Relaxed structures from a DFT study of CH3C(CH)NCHC adsorbed on Si-terminated CoSi2(111)

They can include metastable forms and reference structures, such as a clean host or a free molecule. Learned potentials proposed many of the starting structures, and made any amorphous part.

A slab (C5Co36H5NSi72), relaxed in rev-vdW-DF2 with the first 54 atoms held:
119
Lattice="11.3475 0 0 -5.6737 9.8272 0 0 0 27.5" pbc="T T F"
Si 0 2.184 6
Si 3.783 2.184 6
Si 7.565 2.184 6
Si -1.891 5.46 6
Si 1.891 5.46 6
Si 5.674 5.46 6
Si -3.782 8.735 6
Si 0 8.735 6
Si 3.783 8.735 6
Co 1.891 1.092 6.772
Co 5.674 1.092 6.772
Co 9.456 1.092 6.772
Co 0 4.368 6.772
Co 3.783 4.368 6.772
Co 7.565 4.368 6.772
Co -1.891 7.643 6.772
Co 1.891 7.643 6.772
Co 5.674 7.643 6.772
Si 0 0 7.544
Si 3.783 0 7.544
Si 7.565 0 7.544
Si -1.891 3.276 7.544
Si 1.891 3.276 7.544
Si 5.674 3.276 7.544
Si -3.783 6.552 7.544
Si 0 6.552 7.544
Si 3.783 6.552 7.544
Si 1.891 1.092 9.088
Si 5.674 1.092 9.088
Si 9.456 1.092 9.088
Si 0 4.368 9.088
Si 3.783 4.368 9.088
Si 7.565 4.368 9.088
Si -1.891 7.643 9.088
Si 1.891 7.643 9.088
Si 5.674 7.643 9.088
Co 0 0 9.861
Co 3.783 0 9.861
Co 7.565 0 9.861
Co -1.891 3.276 9.861
Co 1.891 3.276 9.861
Co 5.674 3.276 9.861
Co -3.783 6.552 9.861
Co 0 6.552 9.861
Co 3.783 6.552 9.861
Si 0 2.184 10.633
Si 3.783 2.184 10.633
Si 7.565 2.184 10.633
Si -1.891 5.46 10.633
Si 1.891 5.46 10.633
Si 5.674 5.46 10.633
Si -3.782 8.735 10.633
Si 0 8.735 10.633
Si 3.783 8.735 10.633
Si -1.864 3.261 12.192
Si 1.921 3.258 12.191
Si 5.707 3.265 12.189
Si -3.75 6.527 12.196
Si 0.031 6.531 12.193
Si 3.82 6.528 12.195
Si -5.645 9.809 12.176
Si -1.866 9.817 12.197
Si 1.921 9.811 12.192
Co 0.017 2.168 12.939
Co 3.819 2.183 12.941
Co 7.59 2.171 12.942
Co -1.86 5.444 12.945
Co 1.92 5.444 12.942
Co 5.708 5.444 12.944
Co -3.763 8.709 12.933
Co 0.027 8.718 12.936
Co 3.81 8.716 12.935
Si 1.917 1.078 13.675
Si 5.693 1.085 13.71
Si 9.477 1.074 13.706
Si 0.029 4.348 13.706
Si 3.808 4.364 13.737
Si 7.587 4.353 13.724
Si -1.875 7.632 13.712
Si 1.911 7.63 13.707
Si 5.694 7.63 13.725
Si 7.618 2.151 15.25
Si 0.021 8.737 15.248
Si 3.776 8.72 15.227
Si 0.004 2.144 15.25
Si 3.796 2.207 15.258
Si -1.865 5.429 15.264
Si 1.927 5.462 15.261
Si 5.712 5.457 15.256
Si -3.777 8.725 15.251
Co 9.497 1.045 16.022
Co 1.903 1.073 15.981
Co 5.685 1.122 16.016
Co 0.048 4.336 16.003
Co 7.569 4.331 16.037
Co -1.877 7.623 16.016
Co 1.891 7.639 16.02
Co 5.694 7.66 16.047
Co 3.811 4.435 16.085
Si -1.848 9.807 16.62
Si 7.558 0 16.684
Si -1.86 3.262 16.686
Si 1.958 3.271 16.666
Si -3.765 6.535 16.675
Si 0.001 6.53 16.695
Si 3.792 6.621 16.666
Si 5.687 3.252 16.813
Si 5.638 9.762 16.925
C 1.201 0.95 17.815
C 4.414 4.112 18.015
N 2.454 2.821 18.377
H 5.016 4.854 18.566
C 1.614 1.756 18.818
C 3.576 3.324 18.883
H 1.306 1.722 19.866
C 3.965 2.993 20.289
H 4.09 1.901 20.388
H 4.91 3.477 20.56
H 3.184 3.298 21.003

A slab (C5Co36H5NSi72), relaxed in rev-vdW-DF2 with the first 54 atoms held:
119
Lattice="11.3475 0 0 -5.6737 9.8272 0 0 0 27.5" pbc="T T F"
Si 0 2.184 6
Si 3.783 2.184 6
Si 7.565 2.184 6
Si -1.891 5.46 6
Si 1.891 5.46 6
Si 5.674 5.46 6
Si -3.782 8.735 6
Si 0 8.735 6
Si 3.783 8.735 6
Co 1.891 1.092 6.772
Co 5.674 1.092 6.772
Co 9.456 1.092 6.772
Co 0 4.368 6.772
Co 3.783 4.368 6.772
Co 7.565 4.368 6.772
Co -1.891 7.643 6.772
Co 1.891 7.643 6.772
Co 5.674 7.643 6.772
Si 0 0 7.544
Si 3.783 0 7.544
Si 7.565 0 7.544
Si -1.891 3.276 7.544
Si 1.891 3.276 7.544
Si 5.674 3.276 7.544
Si -3.783 6.552 7.544
Si 0 6.552 7.544
Si 3.783 6.552 7.544
Si 1.891 1.092 9.088
Si 5.674 1.092 9.088
Si 9.456 1.092 9.088
Si 0 4.368 9.088
Si 3.783 4.368 9.088
Si 7.565 4.368 9.088
Si -1.891 7.643 9.088
Si 1.891 7.643 9.088
Si 5.674 7.643 9.088
Co 0 0 9.861
Co 3.783 0 9.861
Co 7.565 0 9.861
Co -1.891 3.276 9.861
Co 1.891 3.276 9.861
Co 5.674 3.276 9.861
Co -3.783 6.552 9.861
Co 0 6.552 9.861
Co 3.783 6.552 9.861
Si 0 2.184 10.633
Si 3.783 2.184 10.633
Si 7.565 2.184 10.633
Si -1.891 5.46 10.633
Si 1.891 5.46 10.633
Si 5.674 5.46 10.633
Si -3.782 8.735 10.633
Si 0 8.735 10.633
Si 3.783 8.735 10.633
Si -1.863 3.261 12.186
Si 1.923 3.265 12.191
Si 5.701 3.265 12.191
Si -3.764 6.54 12.18
Si 0.029 6.546 12.187
Si 3.815 6.546 12.186
Si -5.641 9.809 12.192
Si -1.877 9.811 12.198
Si 1.931 9.813 12.194
Co 0.031 2.166 12.936
Co 3.804 2.178 12.949
Co 7.595 2.174 12.942
Co -1.874 5.449 12.937
Co 1.926 5.456 12.941
Co 5.692 5.451 12.944
Co 0.027 8.736 12.931
Co 3.827 8.724 12.943
Co -3.776 8.712 12.953
Si 0.021 4.36 13.645
Si 1.913 1.069 13.716
Si 5.694 1.087 13.713
Si 9.479 1.078 13.714
Si 3.804 4.364 13.718
Si 7.574 4.362 13.709
Si -1.873 7.639 13.695
Si 1.918 7.647 13.703
Si 5.692 7.619 13.763
Si 0.027 2.16 15.25
Si 7.587 2.201 15.248
Si -1.914 5.447 15.239
Si 5.68 5.429 15.242
Si 1.948 5.481 15.246
Si 0.02 8.744 15.241
Si 3.8 2.192 15.261
Si -3.783 8.674 15.279
Si 3.851 8.701 15.259
Co 0.024 4.369 15.909
Co 1.906 1.054 16.018
Co 5.696 1.091 16.03
Co 9.483 1.075 16.021
Co 3.79 4.383 16.047
Co 7.566 4.386 16.029
Co -1.872 7.638 16.026
Co 1.938 7.699 16.022
Co 5.695 7.571 16.12
Si 0.042 6.578 16.505
Si 3.808 0.027 16.648
Si -1.865 3.277 16.647
Si 7.583 0.051 16.657
Si 1.883 3.253 16.65
Si 5.678 3.263 16.692
Si -5.66 9.805 16.698
Si 3.729 6.525 16.846
Si 7.56 6.519 16.972
C -2.195 6.943 17.822
C 2.359 7.444 18.017
N 0.084 6.754 18.3
H 3.061 8.09 18.575
C -1.247 6.648 18.762
C 1.255 7.089 18.869
H -1.437 6.275 19.772
C 1.314 7.218 20.358
H 2.268 7.65 20.683
H 0.487 7.848 20.725
H 1.203 6.228 20.83
